Relaxed structures: I4/mcm Ir3Si(001) on Fm-3m Cu(110)

2 cells of Ir3Si(001) on 6 of Cu(110), with [1-10] along [001]; the film is strained by +2.4% and −3.4% in the plane and +0.5% along its normal. The learned potential PET-MAD placed the film on the substrate, for up to three pairs of terminations. DFT then relaxed up to 6 Å on each side of the interface, with the rest of the substrate held and the rest of the film rigid, and the same atoms of each slab alone.

The interface (60 Cu, 36 Ir and 12 Si atoms), relaxed in r2SCAN+rVV10:
108
Lattice="0 7.1388 0 -7.5718 0 0 0 0 38.4" pbc="T T F"
Cu -6.306 1.783 7.681
Cu -3.782 1.783 7.681
Cu -1.258 1.783 7.681
Cu -6.306 5.352 7.681
Cu -3.782 5.352 7.681
Cu -1.258 5.352 7.681
Cu -7.568 3.568 8.816
Cu -5.044 3.568 8.816
Cu -2.52 3.568 8.816
Cu -7.568 7.137 8.816
Cu -5.044 7.137 8.816
Cu -2.52 7.137 8.816
Cu -6.305 1.785 10.113
Cu -3.781 1.785 10.113
Cu -1.257 1.785 10.113
Cu -6.305 5.354 10.113
Cu -3.781 5.354 10.113
Cu -1.257 5.354 10.113
Cu -7.57 0 11.348
Cu -5.046 0 11.348
Cu -2.523 0 11.348
Cu -7.57 3.569 11.348
Cu -5.046 3.569 11.348
Cu -2.523 3.569 11.348
Cu -6.31 1.785 12.586
Cu -3.786 1.785 12.586
Cu -1.262 1.785 12.586
Cu -6.31 5.354 12.586
Cu -3.786 5.354 12.586
Cu -1.262 5.354 12.586
Cu -2.525 0.015 13.846
Cu -2.525 3.555 13.846
Cu -7.566 3.572 13.875
Cu -5.056 3.572 13.876
Cu -7.566 7.136 13.875
Cu -5.056 7.136 13.876
Cu -6.313 1.785 15.109
Cu -3.794 1.785 15.116
Cu -1.26 1.785 15.117
Cu -3.791 5.354 15.052
Cu -1.261 5.354 15.05
Cu -6.312 5.354 15.195
Cu -2.528 0.059 16.334
Cu -2.528 3.511 16.333
Cu -7.556 0.114 16.421
Cu -5.072 0.117 16.422
Cu -7.556 3.456 16.421
Cu -5.072 3.454 16.422
Cu -3.908 5.355 17.404
Cu -1.156 5.355 17.401
Cu -6.316 5.354 17.679
Cu -3.742 1.785 17.887
Cu -1.315 1.785 17.886
Cu -6.318 1.785 18.025
Cu -2.532 3.973 18.699
Cu -2.532 6.736 18.699
Cu -4.933 3.671 18.893
Cu -0.133 3.678 18.892
Cu -4.933 7.038 18.893
Cu -0.132 7.031 18.892
Ir -4.925 1.785 20.75
Ir -0.145 1.786 20.732
Ir -3.931 5.355 20.703
Ir -1.138 5.355 20.715
Ir -2.535 0.504 20.891
Ir -2.535 3.068 20.891
Ir -6.32 4.03 20.921
Ir -6.32 6.68 20.921
Si -6.331 1.787 22.694
Si -2.541 5.356 22.701
Ir -0.673 0.007 22.773
Ir -4.391 3.575 22.773
Ir -0.673 3.565 22.773
Ir -4.391 7.136 22.774
Si -2.535 1.786 22.894
Si -6.321 5.355 22.86
Ir -6.32 0.472 24.756
Ir -3.945 1.786 24.791
Ir -1.124 1.785 24.795
Ir -6.32 3.1 24.757
Ir -2.534 4.038 24.779
Ir -4.918 5.355 24.779
Ir -0.152 5.356 24.775
Ir -2.534 6.673 24.78
Si -2.534 1.786 26.74
Si -6.319 5.355 26.74
Ir -4.427 0.003 26.777
Ir -0.639 0 26.781
Si -6.321 1.785 26.816
Ir -4.425 3.569 26.781
Ir -0.641 3.572 26.777
Si -2.535 5.354 26.816
Ir -2.534 0.446 28.745
Ir -2.534 3.127 28.744
Ir -6.32 4.015 28.745
Ir -6.32 6.696 28.744
Ir -4.89 1.786 28.772
Ir -0.178 1.787 28.772
Ir -3.964 5.357 28.772
Ir -1.104 5.355 28.772
Ir -4.428 0.003 30.751
Ir -0.64 0.001 30.75
Si -6.321 1.785 30.769
Si -2.528 1.788 30.802
Ir -4.426 3.57 30.75
Ir -0.642 3.572 30.751
Si -6.314 5.358 30.802
Si -2.535 5.355 30.769

The strained slab of I4/mcm Ir3Si(001) alone (36 Ir and 12 Si atoms), relaxed in r2SCAN+rVV10:
48
Lattice="0 7.1388 0 -7.5718 0 0 0 0 23.04" pbc="T T F"
Ir -4.946 1.787 6.529
Ir -0.143 1.787 6.529
Ir -3.928 5.356 6.529
Ir -1.16 5.356 6.529
Ir -2.544 0.481 6.567
Ir -2.544 3.092 6.569
Ir -6.33 4.05 6.567
Ir -6.33 6.662 6.569
Si -6.329 1.787 8.448
Si -2.543 5.356 8.448
Ir -4.435 0.002 8.491
Ir -0.651 0.003 8.491
Si -2.541 1.785 8.516
Ir -4.436 3.572 8.491
Ir -0.65 3.571 8.491
Si -6.327 5.354 8.516
Ir -6.329 0.465 10.473
Ir -3.933 1.788 10.477
Ir -1.152 1.787 10.479
Ir -6.328 3.109 10.474
Ir -2.543 4.034 10.473
Ir -4.938 5.356 10.479
Ir -0.147 5.357 10.477
Ir -2.542 6.678 10.474
Si -2.543 1.787 12.444
Si -6.329 5.356 12.444
Ir -4.436 0.004 12.481
Ir -0.649 0.001 12.485
Si -6.33 1.786 12.52
Ir -4.435 3.571 12.485
Ir -0.65 3.573 12.481
Si -2.544 5.355 12.52
Ir -2.544 0.447 14.449
Ir -2.543 3.128 14.448
Ir -6.33 4.016 14.449
Ir -6.329 6.697 14.448
Ir -4.899 1.787 14.476
Ir -0.187 1.789 14.476
Ir -3.973 5.358 14.476
Ir -1.113 5.357 14.476
Ir -4.438 0.004 16.455
Ir -0.65 0.002 16.454
Si -6.331 1.786 16.473
Si -2.537 1.79 16.506
Ir -4.436 3.572 16.454
Ir -0.652 3.573 16.455
Si -6.323 5.359 16.506
Si -2.545 5.356 16.473

The interface (60 Cu, 36 Ir and 12 Si atoms), relaxed in r2SCAN+rVV10:
108
Lattice="0 7.1388 0 -7.5718 0 0 0 0 36" pbc="T T F"
Cu -6.306 1.783 6.54
Cu -3.782 1.783 6.54
Cu -1.258 1.783 6.54
Cu -6.306 5.352 6.54
Cu -3.782 5.352 6.54
Cu -1.258 5.352 6.54
Cu -7.568 3.568 7.675
Cu -5.044 3.568 7.675
Cu -2.52 3.568 7.675
Cu -7.568 7.137 7.675
Cu -5.044 7.137 7.675
Cu -2.52 7.137 7.675
Cu -6.305 1.785 8.973
Cu -3.781 1.785 8.973
Cu -1.257 1.785 8.973
Cu -6.305 5.354 8.973
Cu -3.781 5.354 8.973
Cu -1.257 5.354 8.973
Cu -7.57 0 10.208
Cu -5.046 0 10.208
Cu -2.523 0 10.208
Cu -7.57 3.569 10.208
Cu -5.046 3.569 10.208
Cu -2.523 3.569 10.208
Cu -6.31 1.785 11.446
Cu -3.786 1.785 11.446
Cu -1.262 1.785 11.446
Cu -6.31 5.354 11.446
Cu -3.786 5.354 11.446
Cu -1.262 5.354 11.446
Cu -7.571 0.002 12.707
Cu -5.046 0.004 12.713
Cu -5.041 3.571 12.73
Cu -2.524 3.576 12.721
Cu -0.004 3.572 12.71
Cu -2.531 7.136 12.732
Cu -6.307 1.797 13.975
Cu -3.781 1.794 13.982
Cu -1.27 1.781 13.979
Cu -6.303 5.348 13.977
Cu -3.787 5.356 13.992
Cu -1.267 5.364 13.978
Cu -5.054 0.005 15.196
Cu 0.001 0.005 15.193
Cu -2.512 3.575 15.23
Cu 0 3.578 15.202
Cu -2.544 0.01 15.272
Cu -5.028 3.57 15.269
Cu -6.301 1.828 16.513
Cu -3.779 1.791 16.523
Cu -1.26 1.785 16.532
Cu -6.287 5.318 16.528
Cu -3.777 5.324 16.541
Cu -1.278 5.39 16.514
Cu -7.468 0.041 17.628
Cu -4.953 7.12 17.594
Cu -2.607 3.575 17.7
Cu -0.096 3.664 17.667
Cu -2.435 7.123 17.814
Cu -5.099 3.494 17.878
Ir -1.299 1.923 19.28
Ir -6.11 5.493 19.307
Ir -5.762 1.355 19.544
Si -3.623 2.589 19.596
Ir -1.874 5.169 19.557
Si -3.904 6.481 19.602
Si -7.028 3.348 19.805
Si -0.305 6.955 19.828
Ir -3.82 1.011 21.485
Ir -5.196 3.313 21.497
Ir -2.391 3.284 21.549
Ir -0.05 4.66 21.666
Ir -3.821 5.52 21.731
Ir -6.194 6.866 21.694
Ir -0.029 1.98 21.768
Ir -1.488 6.895 21.778
Ir -5.682 1.518 23.636
Ir -2.043 1.524 23.629
Si -3.819 3.287 23.594
Ir -5.714 5.013 23.62
Si -0.053 3.352 23.708
Ir -1.956 5.02 23.659
Si -3.851 6.929 23.69
Si -0.001 6.862 23.669
Ir -1.492 3.269 25.648
Ir -5.278 6.838 25.648
Ir -0.063 1.036 25.662
Ir -3.849 1.928 25.665
Ir -6.201 3.268 25.653
Ir -3.849 4.605 25.662
Ir -0.063 5.498 25.665
Ir -2.415 6.837 25.653
Ir -5.744 1.475 27.629
Ir -1.954 1.486 27.629
Si -0.057 3.258 27.558
Ir -1.958 5.045 27.629
Ir -5.74 5.055 27.629
Si -3.843 6.827 27.558
Si -3.833 3.268 27.679
Si -0.047 6.837 27.679
Ir -3.848 0.995 29.513
Ir -0.062 1.96 29.52
Ir -0.062 4.564 29.513
Ir -3.848 5.529 29.52
Ir -5.225 3.262 29.589
Ir -2.47 3.261 29.609
Ir -6.256 6.83 29.609
Ir -1.439 6.832 29.589

The strained slab of I4/mcm Ir3Si(001) alone (36 Ir and 12 Si atoms), relaxed in r2SCAN+rVV10:
48
Lattice="0 7.1388 0 -7.5718 0 0 0 0 24" pbc="T T F"
Si -0.025 3.305 7.007
Si -0.309 6.869 6.992
Ir -1.77 1.713 7.083
Ir -5.637 1.829 7.073
Si -3.741 3.296 7.097
Ir -5.63 4.771 7.071
Ir -1.776 4.892 7.084
Si -4.384 6.87 7.095
Ir -6.199 6.87 8.817
Ir -1.456 6.871 9.025
Ir -3.79 1.062 9.053
Ir -0.002 1.971 9.135
Ir -0.003 4.632 9.133
Ir -3.791 5.541 9.056
Ir -5.197 3.302 9.249
Ir -2.391 3.302 9.171
Si -7.571 6.869 11.012
Ir -5.732 1.438 11.056
Ir -1.918 1.482 11.073
Si -3.758 3.298 11.128
Si -0.014 3.303 11.132
Ir -1.916 5.121 11.072
Ir -5.734 5.164 11.056
Si -3.805 6.872 11.088
Ir -0.03 1.069 13.092
Ir -3.816 1.962 13.095
Ir -6.168 3.301 13.083
Ir -1.459 3.302 13.078
Ir -3.816 4.639 13.092
Ir -0.03 5.531 13.095
Ir -5.245 6.871 13.078
Ir -2.382 6.87 13.083
Si -0.024 3.291 14.988
Si -3.81 6.86 14.988
Ir -5.712 1.509 15.059
Ir -1.921 1.519 15.059
Si -3.8 3.301 15.109
Ir -5.707 5.088 15.059
Ir -1.926 5.078 15.059
Si -0.014 6.87 15.109
Ir -3.815 1.028 16.943
Ir -0.03 4.598 16.943
Ir -0.029 1.993 16.951
Ir -5.192 3.296 17.019
Ir -2.438 3.294 17.04
Ir -3.815 5.562 16.951
Ir -6.224 6.864 17.04
Ir -1.406 6.865 17.019
